Relaxed crystal structures

Cu3VO4 (C2), relaxed in r2SCAN+U:
{"group": "I2", "cell": {"a": 4.574, "b": 4.551, "c": 8.993, "beta": 92.1}, "sites": [["Cu", "2a", 0, 0, 0], ["Cu", "4c", 0.0291, 0.4731, 0.2489], ["V", "2b", 0.5, 0.4639, 0], ["O", "4c", 0.2231, 0.1878, 0.3959], ["O", "4c", 0.7841, 0.7447, 0.3812]]}
